Relaxed point defects in MgGeO3 (Cmcm)

Each is one defect in a periodic cell, named by the atoms that it adds and removes. Nearby atoms may have rearranged, and its site needn't be the most stable one. Unless it was free, the lattice is the bulk crystal's, which may come from another functional.

One interstitial Cu atom (CuGe24Mg24O72, charge +1), loosely relaxed in r2SCAN:
121
Lattice="8.4284 0 -6.9308 8.4284 0 6.9308 0 -9.3411 -6.9308" pbc="T T T"
O 7.016 -8.102 -10.779
O 9.839 -8.107 -10.776
Ge 8.407 -9.328 -10.352
Ge 11.24 -9.325 -10.335
O 8.417 -5.911 -9.991
Mg 7.04 -7.089 -8.675
Mg 8.413 -2.457 -8.662
O 5.629 -8.538 -8.639
O 8.441 -8.549 -8.633
O 11.238 -8.549 -8.629
O 14.035 -8.549 -8.633
Mg 9.833 -7.091 -8.623
Mg 12.644 -7.091 -8.623
O 5.626 -5.914 -7.373
O 8.436 -5.918 -7.381
O 11.239 -5.91 -7.366
Ge 4.213 -4.705 -6.952
Ge 8.461 -9.322 -6.894
Ge 11.239 -9.337 -6.909
Ge 14.016 -9.322 -6.894
Ge 2.811 -8.989 -6.898
Ge 7.019 -4.698 -6.938
Ge 9.814 -4.684 -6.945
O 1.334 -8.071 -6.463
O 4.288 -8.069 -6.461
O 7.052 -8.096 -6.472
O 9.85 -8.101 -6.484
O 12.627 -8.1 -6.483
O 15.426 -8.097 -6.473
O 5.602 -3.458 -6.524
O 8.4 -3.49 -6.514
O 11.239 -3.533 -6.448
Mg 11.239 -6.889 -5.26
Mg 7.005 -2.24 -5.272
Mg 5.64 -6.928 -5.185
O 1.395 -5.481 -5.214
O 4.227 -5.48 -5.213
O 7.023 -5.464 -5.201
O 9.827 -5.458 -5.205
O 12.652 -5.458 -5.205
O 15.455 -5.464 -5.201
O 5.599 -0.777 -5.161
O 11.239 -0.755 -5.168
Mg 8.431 -6.917 -5.138
Mg 14.048 -6.918 -5.138
O 8.396 -0.761 -5.143
Mg 2.811 -6.867 -4.966
Mg 9.768 -2.198 -4.899
Mg 12.71 -2.198 -4.9
O 2.81 -3.498 -4.013
O 9.827 -8.093 -3.865
O 12.65 -8.092 -3.865
O 5.62 -3.441 -3.901
O 8.434 -3.432 -3.891
O 11.238 -3.414 -3.875
O 14.044 -3.433 -3.892
O 4.212 -8.107 -3.845
O 7.033 -8.101 -3.849
Ge 11.239 -9.295 -3.486
Ge 1.373 -4.704 -3.5
Ge 4.249 -4.703 -3.499
Ge 7.033 -4.661 -3.478
Ge 9.835 -4.672 -3.478
Ge 12.642 -4.672 -3.478
Ge 15.446 -4.661 -3.478
Ge 5.643 -9.327 -3.42
Ge 5.616 -0.009 -3.431
O 2.811 -5.906 -3.066
O 5.632 -5.911 -3.06
O 8.432 -5.9 -3.062
O 11.238 -5.889 -3.067
O 14.045 -5.899 -3.062
O 4.178 -1.205 -3.039
O 7.008 -1.226 -2.987
O 9.831 -1.227 -3.009
O 12.648 -1.227 -3.009
Mg 2.811 -2.534 -2.366
Mg 9.797 -7.048 -1.823
Mg 12.681 -7.048 -1.826
O 1.429 -3.888 -1.774
O 4.193 -3.887 -1.773
O 8.42 -8.539 -1.709
O 11.239 -8.455 -1.728
Mg 7.009 -7.09 -1.743
O 7.031 -3.9 -1.744
O 9.827 -3.9 -1.746
O 12.65 -3.901 -1.747
O 15.446 -3.901 -1.744
Mg 5.636 -2.457 -1.726
Mg 11.239 -2.454 -1.667
Mg 8.425 -2.429 -1.668
Mg 14.052 -2.43 -1.665
O 5.613 -5.917 -0.449
O 8.422 -5.914 -0.442
O 11.239 -5.918 -0.448
O 1.06 -1.332 -0.447
O 4.558 -1.329 -0.447
O 7.122 -1.227 -0.367
O 9.851 -1.232 -0.395
O 12.626 -1.233 -0.394
O 15.354 -1.227 -0.367
Cu 2.809 -1.761 -0.177
Ge 4.234 -4.684 -0.014
Ge 7.031 -4.697 -0.007
Ge 9.837 -4.705 -0.021
Ge 5.702 -0.002 0.023
Ge 16.775 -0.002 0.022
O 5.649 -3.489 0.417
O 8.447 -3.458 0.408
O 11.239 -3.456 0.374
Mg 9.829 -2.249 1.625
Mg 12.649 -2.249 1.625
Mg 8.41 -6.929 1.744
Mg 7.046 -2.239 1.659
O 11.239 -0.782 1.738
O 5.654 -0.761 1.788
O 8.451 -0.776 1.77
O 8.431 -3.441 3.031
Ge 8.432 -0.009 3.5
O 7.042 -1.227 3.944
O 9.872 -1.205 3.892

One interstitial Cu atom (CuGe24Mg24O72, charge +3), loosely relaxed in r2SCAN:
121
Lattice="8.4284 0 -6.9308 8.4284 0 6.9308 0 -9.3411 -6.9308" pbc="T T T"
Mg 8.36 -6.846 -11.937
O 9.98 -8.238 -10.962
O 7.064 -8.142 -10.791
Ge 5.599 -9.339 -10.41
O 8.439 -5.931 -10.001
O 14.027 -8.564 -8.66
O 8.469 -8.532 -8.671
Mg 7.027 -7.097 -8.676
Mg 12.635 -7.08 -8.662
O 5.59 -8.556 -8.643
O 11.207 -8.53 -8.622
Mg 9.828 -7.037 -8.456
O 5.638 -5.927 -7.376
O 8.449 -5.876 -7.363
O 11.223 -5.875 -7.37
Ge 16.615 -9.205 -7.012
Ge 4.227 -4.718 -6.958
Ge 7.034 -4.673 -6.957
Ge 9.838 -4.613 -6.945
O 5.622 -3.446 -6.554
O 8.445 -3.384 -6.554
O 4.213 -8.187 -6.505
O 7.08 -8.098 -6.499
O 9.833 -8.099 -6.503
O 12.567 -8.106 -6.509
O 15.255 -8.095 -6.489
O 11.247 -3.403 -6.537
O 0.955 -7.859 -6.434
Cu 1.792 -9.164 -5.6
Mg 11.234 -6.853 -5.256
Mg 14.007 -6.892 -5.268
Mg 7.011 -2.26 -5.275
Mg 8.45 -6.879 -5.202
O 1.404 -5.463 -5.2
O 4.266 -5.456 -5.216
O 7.046 -5.422 -5.224
O 9.837 -5.41 -5.222
O 12.637 -5.419 -5.234
O 5.592 -0.81 -5.194
O 8.417 -0.803 -5.188
Mg 5.687 -6.895 -5.106
Mg 2.885 -6.824 -5.076
Mg 9.827 -2.413 -5.048
O 11.306 -1.013 -4.905
O 4.219 -8.178 -3.863
O 7.014 -8.118 -3.898
O 9.811 -8.109 -3.933
O 12.67 -8.103 -3.942
O 2.814 -3.453 -3.928
O 11.233 -3.451 -3.868
O 5.617 -3.43 -3.912
O 8.44 -3.432 -3.892
O 14.049 -3.437 -3.911
Ge 11.225 -9.308 -3.578
Ge 8.43 -9.336 -3.481
Ge 1.404 -4.689 -3.484
Ge 4.245 -4.681 -3.494
Ge 9.839 -4.684 -3.469
Ge 12.64 -4.657 -3.505
Ge 15.436 -4.676 -3.491
Ge 7.042 -4.646 -3.494
Ge 8.368 -0.087 -3.38
Ge 11.341 -0.112 -3.25
O 2.824 -5.915 -3.073
O 5.643 -5.911 -3.085
O 8.431 -5.911 -3.095
O 11.244 -5.913 -3.087
O 14.049 -5.913 -3.092
O 6.959 -1.25 -3.012
O 4.146 -1.172 -3.004
O 12.735 -1.285 -2.906
O 9.785 -1.243 -2.942
Mg 2.829 -2.533 -2.065
O 11.233 -8.366 -1.89
Mg 12.693 -6.964 -1.893
O 8.397 -8.501 -1.762
Mg 6.967 -7.046 -1.818
Mg 9.774 -6.996 -1.825
O 1.403 -3.876 -1.768
O 4.226 -3.898 -1.778
O 7.03 -3.897 -1.759
O 15.443 -3.915 -1.763
Mg 5.651 -2.453 -1.779
O 9.836 -3.937 -1.734
O 12.653 -3.943 -1.749
Mg 8.451 -2.476 -1.657
Mg 14.034 -2.468 -1.714
Mg 11.247 -2.527 -1.63
O 5.59 -5.895 -0.456
O 8.398 -5.89 -0.49
O 4.39 -1.315 -0.457
Ge 3.208 -0.01 -0.527
O 11.238 -5.955 -0.414
O 12.596 -1.251 -0.384
O 7.108 -1.226 -0.41
O 9.851 -1.245 -0.392
O 15.429 -1.225 -0.434
O 1.61 -0.871 -0.238
Ge 4.211 -4.654 -0.041
Ge 7.014 -4.678 -0.028
Ge 9.831 -4.729 -0.01
Ge 5.765 -0.009 0.045
Ge 8.476 -0.004 0.02
Ge 11.216 -0.007 0.033
Ge 13.942 0 0.006
O 8.442 -3.46 0.401
O 11.245 -3.478 0.391
O 5.633 -3.438 0.385
Mg 4.288 -2.337 1.643
Mg 9.83 -2.313 1.595
O 7.003 -5.443 1.708
Mg 12.645 -2.294 1.653
O 5.645 -0.812 1.744
O 11.213 -0.833 1.734
Mg 7.059 -2.27 1.755
O 8.468 -0.806 1.754
O 8.431 -3.448 3.03
Ge 5.65 -0.025 3.484
O 7.064 -1.236 3.892
O 9.852 -1.172 4.032
Mg 8.378 -2.482 5.025

One interstitial Cu atom (CuGe24Mg24O72, charge -1), loosely relaxed in r2SCAN:
121
Lattice="8.4284 0 -6.9308 8.4284 0 6.9308 0 -9.3411 -6.9308" pbc="T T T"
O 7.019 -8.104 -10.823
O 9.836 -8.092 -10.799
Ge 5.62 -9.339 -10.388
Ge 8.409 -9.311 -10.386
Ge 11.262 -9.311 -10.386
O 8.442 -5.881 -9.984
Mg 9.836 -7.085 -8.847
O 5.636 -8.534 -8.671
O 8.428 -8.537 -8.668
O 11.243 -8.537 -8.668
Mg 4.223 -7.083 -8.665
Mg 7.017 -7.056 -8.629
Mg 12.655 -7.057 -8.624
O 8.265 -6.02 -7.325
O 11.402 -6.023 -7.322
O 5.584 -5.903 -7.328
Cu 9.831 -2.872 -6.954
Ge 2.842 -9.339 -6.923
Ge 5.623 -9.331 -6.933
Ge 8.434 -9.325 -6.941
Ge 11.235 -9.327 -6.941
Ge 14.047 -9.333 -6.933
Ge 16.832 -9.34 -6.924
Ge 6.981 -4.643 -6.887
Ge 9.833 -5.037 -6.801
O 1.408 -8.097 -6.503
O 4.216 -8.092 -6.499
O 7.007 -8.136 -6.496
O 9.835 -8.117 -6.512
O 12.664 -8.136 -6.499
O 15.456 -8.094 -6.499
O 5.471 -3.444 -6.526
O 7.984 -3.283 -6.326
O 11.683 -3.282 -6.325
Mg 11.303 -6.996 -5.151
Mg 2.806 -6.924 -5.219
Mg 5.595 -6.925 -5.211
Mg 14.073 -6.927 -5.213
O 1.405 -5.458 -5.203
O 4.2 -5.482 -5.19
O 12.667 -5.506 -5.15
O 15.468 -5.482 -5.19
O 5.611 -0.782 -5.192
O 8.45 -0.776 -5.172
O 11.223 -0.775 -5.172
Mg 8.365 -6.995 -5.149
O 7.002 -5.507 -5.15
Mg 6.997 -2.217 -5.063
Mg 12.675 -2.217 -5.065
O 9.834 -5.693 -5.032
Mg 9.837 -2.227 -4.69
O 2.903 -3.42 -3.993
O 4.224 -8.104 -3.893
O 7.023 -8.114 -3.889
O 9.835 -8.126 -3.884
O 12.648 -8.114 -3.89
O 5.66 -3.457 -3.894
O 14.009 -3.458 -3.894
O 8.483 -3.498 -3.806
O 11.187 -3.498 -3.805
Ge 5.623 -9.339 -3.458
Ge 8.434 -9.324 -3.473
Ge 11.237 -9.323 -3.473
Ge 4.24 -4.682 -3.478
Ge 7.027 -4.695 -3.453
Ge 12.642 -4.696 -3.453
Ge 15.43 -4.682 -3.479
Ge 1.407 -4.636 -3.529
Ge 9.836 -4.782 -3.388
O 2.798 -5.881 -3.052
O 4.211 -1.216 -3.064
O 5.603 -5.919 -3.016
O 8.389 -5.948 -2.961
O 11.28 -5.95 -2.961
O 14.066 -5.919 -3.017
O 7.031 -1.231 -3.045
O 9.836 -1.197 -2.985
O 12.641 -1.23 -3.046
Mg 2.885 -2.456 -2.113
O 1.405 -3.73 -1.981
O 4.233 -3.896 -1.75
O 15.434 -3.896 -1.751
O 5.607 -8.535 -1.74
O 8.418 -8.543 -1.736
O 11.254 -8.542 -1.736
Mg 7.021 -7.083 -1.733
O 7.038 -3.909 -1.734
O 9.834 -3.925 -1.703
O 12.63 -3.909 -1.734
Mg 8.428 -2.461 -1.68
Mg 11.24 -2.46 -1.678
Mg 9.836 -7.123 -1.641
Mg 5.632 -2.457 -1.583
Mg 14.035 -2.457 -1.585
O 4.261 -1.163 -0.464
O 15.412 -1.165 -0.463
O 1.41 -1.079 -0.523
O 5.655 -5.904 -0.395
O 8.449 -5.927 -0.384
O 11.218 -5.927 -0.384
O 7.046 -1.224 -0.437
O 9.833 -1.231 -0.422
O 12.622 -1.225 -0.437
Ge 7.061 -4.693 0.004
Ge 9.833 -4.678 0.008
Ge 12.605 -4.693 0.006
Ge 4.256 -4.642 0.044
O 5.768 -3.445 0.407
O 8.464 -3.435 0.39
O 11.202 -3.435 0.39
Mg 9.835 -2.22 1.641
Mg 8.433 -6.925 1.711
Mg 7.028 -2.264 1.668
Mg 12.643 -2.264 1.668
O 5.632 -0.781 1.738
O 8.423 -0.776 1.716
O 11.248 -0.776 1.716
O 8.338 -3.421 2.937
O 9.835 -1.231 3.827
O 7.031 -1.217 3.867
Mg 8.354 -2.457 4.817

One interstitial Cu atom (CuGe24Mg24O72, atomic moments summing to 0.9 μB), loosely relaxed in r2SCAN:
121
Lattice="8.4284 0 -6.9308 8.4284 0 6.9308 0 -9.3411 -6.9308" pbc="T T T"
O 7.027 -8.098 -10.791
O 9.839 -8.127 -10.77
Ge 5.619 -9.337 -10.373
Ge 8.401 -9.335 -10.346
O 8.42 -5.911 -9.982
O 5.624 -8.526 -8.659
Mg 7.044 -7.096 -8.653
Mg 8.403 -2.461 -8.723
O 11.239 -8.56 -8.633
O 8.44 -8.543 -8.634
O 14.037 -8.542 -8.633
Mg 9.835 -7.094 -8.63
Mg 12.642 -7.093 -8.631
O 5.629 -5.902 -7.376
O 8.433 -5.928 -7.374
O 11.239 -5.907 -7.36
Ge 2.81 -8.927 -7.047
Ge 8.463 -9.322 -6.897
Ge 11.238 -9.336 -6.913
Ge 14.015 -9.321 -6.897
Ge 4.21 -4.704 -6.936
Ge 7.019 -4.702 -6.936
Ge 9.806 -4.674 -6.945
O 7.046 -8.11 -6.487
O 9.852 -8.093 -6.505
O 12.625 -8.093 -6.505
O 15.431 -8.109 -6.487
O 1.303 -8.034 -6.482
O 4.317 -8.035 -6.481
O 5.597 -3.461 -6.512
O 8.379 -3.514 -6.491
O 11.239 -3.541 -6.451
Mg 11.239 -6.884 -5.275
Mg 7.011 -2.235 -5.307
Mg 5.628 -6.955 -5.191
Mg 8.427 -6.923 -5.165
Mg 14.051 -6.922 -5.165
O 1.403 -5.485 -5.203
O 4.218 -5.485 -5.203
O 7.01 -5.48 -5.196
O 9.825 -5.458 -5.205
O 12.653 -5.457 -5.205
O 15.468 -5.479 -5.196
O 5.601 -0.775 -5.163
O 8.399 -0.77 -5.141
Mg 2.811 -6.916 -4.967
O 11.239 -0.875 -5.012
Mg 9.769 -2.196 -4.842
Mg 12.71 -2.195 -4.843
O 2.811 -3.485 -3.977
O 7.022 -8.099 -3.859
O 9.801 -8.075 -3.918
O 12.676 -8.076 -3.918
O 5.616 -3.441 -3.896
O 8.431 -3.443 -3.887
O 11.239 -3.424 -3.856
O 14.047 -3.442 -3.887
O 4.21 -8.126 -3.838
Ge 11.237 -9.256 -3.515
Ge 1.379 -4.704 -3.489
Ge 4.243 -4.703 -3.488
Ge 7.027 -4.668 -3.478
Ge 9.836 -4.669 -3.475
Ge 12.643 -4.669 -3.475
Ge 15.451 -4.668 -3.478
Ge 5.648 -9.336 -3.415
Ge 8.431 -9.336 -3.441
Ge 11.239 -0.029 -3.394
O 2.811 -5.913 -3.062
O 5.629 -5.911 -3.05
O 8.431 -5.895 -3.062
O 11.239 -5.878 -3.074
O 14.046 -5.896 -3.062
O 4.164 -1.175 -3.058
O 6.989 -1.225 -2.989
O 9.774 -1.248 -2.942
O 12.703 -1.248 -2.942
Mg 2.811 -2.493 -2.3
O 11.238 -8.317 -1.856
Mg 9.771 -7.004 -1.846
Mg 12.707 -7.005 -1.847
O 1.424 -3.894 -1.769
O 4.197 -3.894 -1.769
Mg 5.646 -2.461 -1.79
O 8.425 -8.525 -1.728
Mg 7.005 -7.095 -1.722
O 7.039 -3.9 -1.743
O 9.828 -3.899 -1.734
O 12.65 -3.899 -1.733
O 15.439 -3.901 -1.743
Mg 11.239 -2.454 -1.638
Mg 8.43 -2.417 -1.647
Mg 14.047 -2.418 -1.646
O 0.982 -1.405 -0.491
O 4.637 -1.406 -0.49
O 5.616 -5.928 -0.443
O 8.42 -5.901 -0.445
O 11.239 -5.904 -0.444
O 7.153 -1.229 -0.368
O 9.862 -1.238 -0.371
O 12.616 -1.237 -0.371
O 15.323 -1.229 -0.369
Cu 2.809 -1.729 -0.08
Ge 4.244 -4.674 -0.014
Ge 7.03 -4.701 -0.005
Ge 9.84 -4.703 -0.006
Ge 5.675 -0.025 0.005
Ge 16.801 -0.025 0.005
O 5.67 -3.513 0.439
O 8.453 -3.461 0.419
O 11.24 -3.453 0.398
Mg 7.039 -2.235 1.625
Mg 9.831 -2.235 1.647
Mg 12.647 -2.236 1.647
Mg 8.42 -6.954 1.737
O 11.239 -0.766 1.732
O 5.652 -0.769 1.791
O 8.449 -0.775 1.768
O 8.434 -3.442 3.036
O 7.06 -1.224 3.943
O 9.884 -1.177 3.873

One interstitial Cu atom (CuGe24Mg24O72, charge +2, atomic moments summing to 0.9 μB), loosely relaxed in r2SCAN:
121
Lattice="8.4284 0 -6.9308 8.4284 0 6.9308 0 -9.3411 -6.9308" pbc="T T T"
O 7.022 -8.105 -10.802
O 9.845 -8.112 -10.801
Ge 8.408 -9.322 -10.366
Ge 11.239 -9.307 -10.329
O 8.422 -5.912 -9.978
Mg 7.032 -7.088 -8.657
O 7.027 -3.897 -8.661
Mg 8.415 -2.451 -8.713
O 5.627 -8.556 -8.647
O 8.441 -8.547 -8.647
O 11.238 -8.534 -8.633
O 14.036 -8.547 -8.646
Mg 9.828 -7.083 -8.615
Mg 12.648 -7.083 -8.616
O 5.635 -5.91 -7.357
O 8.431 -5.911 -7.364
O 11.24 -5.894 -7.35
Ge 5.706 -9.339 -6.911
Ge 8.462 -9.325 -6.912
Ge 11.239 -9.333 -6.919
Ge 14.014 -9.325 -6.911
Ge 16.769 -9.339 -6.914
Ge 2.815 -8.967 -6.867
Ge 4.214 -4.709 -6.943
Ge 7.021 -4.679 -6.929
Ge 9.799 -4.691 -6.932
O 1.32 -8.07 -6.471
O 4.303 -8.065 -6.469
O 7.054 -8.098 -6.487
O 9.847 -8.098 -6.49
O 12.631 -8.097 -6.489
O 15.423 -8.097 -6.486
O 8.426 -3.453 -6.509
O 5.607 -3.448 -6.513
O 11.241 -3.564 -6.369
Mg 11.24 -6.889 -5.253
Mg 7.009 -2.241 -5.257
Mg 5.646 -6.91 -5.195
Mg 8.431 -6.914 -5.157
Mg 14.049 -6.914 -5.156
O 1.392 -5.475 -5.204
O 4.231 -5.474 -5.204
O 9.827 -5.458 -5.19
O 12.653 -5.457 -5.19
O 7.032 -5.448 -5.193
O 15.448 -5.448 -5.194
O 5.609 -0.774 -5.181
O 8.428 -0.78 -5.178
Mg 2.812 -6.843 -4.94
Mg 9.763 -2.234 -4.823
Mg 12.714 -2.234 -4.828
O 2.81 -3.508 -4.012
O 4.203 -8.111 -3.87
O 7.027 -8.104 -3.871
O 9.833 -8.096 -3.859
O 12.646 -8.096 -3.858
O 5.62 -3.438 -3.879
O 8.432 -3.44 -3.868
O 14.047 -3.44 -3.869
O 11.239 -3.42 -3.84
Ge 11.239 -9.305 -3.505
Ge 1.373 -4.7 -3.489
Ge 4.249 -4.699 -3.489
Ge 7.032 -4.667 -3.463
Ge 9.83 -4.688 -3.455
Ge 12.648 -4.688 -3.455
Ge 15.448 -4.668 -3.463
Ge 5.621 -0.008 -3.452
Ge 5.641 -9.322 -3.435
O 11.239 -5.903 -3.053
O 4.184 -1.215 -3.072
O 2.811 -5.902 -3.049
O 5.627 -5.911 -3.047
O 8.427 -5.911 -3.047
O 14.051 -5.911 -3.047
O 7.019 -1.227 -3.017
O 9.846 -1.212 -3.031
O 12.632 -1.213 -3.032
Mg 2.811 -2.524 -2.389
Mg 9.802 -7.067 -1.819
Mg 12.675 -7.066 -1.821
O 1.442 -3.875 -1.751
O 4.18 -3.875 -1.751
Mg 5.632 -2.45 -1.77
O 8.421 -8.555 -1.718
O 11.239 -8.504 -1.705
Mg 7.016 -7.088 -1.727
O 7.022 -3.897 -1.73
O 9.822 -3.908 -1.733
O 12.655 -3.908 -1.733
Mg 8.421 -2.437 -1.652
Mg 11.239 -2.468 -1.649
Mg 14.056 -2.437 -1.649
O 1.164 -1.257 -0.548
O 4.444 -1.251 -0.541
O 5.62 -5.911 -0.434
O 8.416 -5.91 -0.426
O 11.239 -5.926 -0.435
O 7.094 -1.227 -0.386
O 9.848 -1.232 -0.413
O 12.628 -1.232 -0.412
O 15.379 -1.226 -0.385
Cu 2.801 -1.898 -0.123
Ge 4.252 -4.69 -0.001
Ge 7.031 -4.678 0.003
Ge 9.837 -4.709 -0.012
O 5.626 -3.453 0.421
O 11.239 -3.456 0.379
O 8.444 -3.448 0.418
Mg 9.827 -2.246 1.613
Mg 12.652 -2.246 1.614
Mg 8.405 -6.911 1.733
Mg 7.042 -2.241 1.674
O 2.81 -0.769 1.68
O 8.441 -0.773 1.749
O 11.239 -0.782 1.721
O 5.622 -0.78 1.754
O 8.43 -3.438 3.053
Ge 8.427 -0.007 3.477
O 7.03 -1.227 3.914
O 9.865 -1.214 3.859

One interstitial Al atom (AlGe24Mg24O72, charge +3), loosely relaxed in r2SCAN:
121
Lattice="8.4284 0 -6.9308 8.4284 0 6.9308 0 -9.3411 -6.9308" pbc="T T T"
Al 9.839 -9.316 -12.276
O 9.84 -8.228 -10.89
O 7.044 -8.155 -10.787
O 8.425 -5.927 -9.999
O 5.601 -8.55 -8.654
O 8.441 -8.514 -8.607
O 11.225 -8.515 -8.607
Mg 7.011 -7.069 -8.636
Mg 12.654 -7.069 -8.636
Mg 9.833 -7.042 -8.507
O 5.636 -5.911 -7.36
O 8.438 -5.889 -7.357
O 11.229 -5.889 -7.357
Ge 2.987 -9.303 -7.253
Ge 9.833 -4.646 -6.96
Ge 8.443 -9.339 -6.889
Ge 11.224 -9.339 -6.89
Ge 13.99 -9.34 -6.918
Ge 4.228 -4.69 -6.947
Ge 7.031 -4.658 -6.946
O 4.199 -8.145 -6.512
O 7.035 -8.103 -6.496
O 9.833 -8.1 -6.499
O 12.629 -8.104 -6.496
O 15.453 -8.136 -6.512
O 1.381 -8.038 -6.505
O 5.622 -3.432 -6.536
O 8.438 -3.414 -6.53
O 11.231 -3.415 -6.529
Mg 5.675 -6.892 -5.191
Mg 8.445 -6.866 -5.218
Mg 11.224 -6.866 -5.222
Mg 13.995 -6.893 -5.201
Mg 2.879 -6.849 -5.155
O 1.406 -5.476 -5.202
O 4.252 -5.449 -5.211
O 7.041 -5.421 -5.213
O 9.834 -5.407 -5.209
O 12.628 -5.422 -5.214
O 15.416 -5.448 -5.211
Mg 7.006 -2.281 -5.229
O 5.626 -0.798 -5.2
Mg 9.835 -2.55 -5.141
O 8.417 -0.86 -5.089
O 11.253 -0.867 -5.083
O 9.833 -8.108 -3.956
O 4.197 -8.156 -3.856
O 7.011 -8.105 -3.923
O 12.656 -8.105 -3.923
O 2.808 -3.455 -3.904
O 5.617 -3.432 -3.898
O 8.436 -3.432 -3.873
O 11.232 -3.434 -3.872
O 14.051 -3.433 -3.897
Ge 8.438 -9.323 -3.541
Ge 11.228 -9.323 -3.545
Ge 1.405 -4.704 -3.482
Ge 4.232 -4.685 -3.482
Ge 7.029 -4.65 -3.484
Ge 12.639 -4.651 -3.484
Ge 15.437 -4.686 -3.481
Ge 5.589 -0.003 -3.468
Ge 9.833 -4.68 -3.45
Ge 8.325 -0.066 -3.255
Ge 11.344 -0.069 -3.253
O 2.815 -5.926 -3.069
O 5.633 -5.91 -3.072
O 8.429 -5.904 -3.069
O 11.238 -5.904 -3.069
O 14.035 -5.911 -3.071
O 4.17 -1.207 -3.051
O 6.952 -1.265 -2.971
O 12.717 -1.267 -2.968
O 9.831 -1.214 -2.949
Mg 2.836 -2.503 -1.981
O 8.436 -8.442 -1.848
O 11.226 -8.441 -1.85
Mg 6.985 -7.015 -1.841
Mg 9.831 -6.979 -1.803
Mg 12.679 -7.014 -1.845
O 1.405 -3.888 -1.762
O 4.221 -3.907 -1.756
O 15.445 -3.908 -1.755
O 5.634 -8.551 -1.724
O 7.021 -3.909 -1.741
O 9.834 -3.925 -1.722
O 12.645 -3.912 -1.74
Mg 5.631 -2.451 -1.739
Mg 14.036 -2.452 -1.738
Mg 8.434 -2.493 -1.604
Mg 11.235 -2.495 -1.599
O 4.25 -1.251 -0.466
O 15.426 -1.243 -0.464
O 5.601 -5.908 -0.43
O 8.415 -5.918 -0.427
O 11.248 -5.922 -0.425
O 7.058 -1.224 -0.403
O 9.834 -1.23 -0.397
O 12.611 -1.226 -0.401
Ge 8.258 -9.287 -0.306
O 1.412 -1.029 -0.257
Ge 4.208 -4.657 -0.016
Ge 7.011 -4.687 -0.016
Ge 9.833 -4.713 0.003
Ge 5.679 0 0.014
O 8.431 -3.457 0.409
O 11.238 -3.458 0.408
O 5.617 -3.431 0.396
Mg 9.833 -2.306 1.646
Mg 4.237 -2.285 1.704
Mg 7.021 -2.272 1.72
Mg 12.649 -2.272 1.714
O 5.615 -0.798 1.731
O 8.449 -0.819 1.733
O 11.219 -0.82 1.732
Mg 8.361 -6.849 1.766
O 8.431 -3.454 3.029
Ge 5.65 -0.004 3.464
O 7.068 -1.209 3.879
O 9.834 -1.183 3.973
Mg 8.402 -2.5 4.961
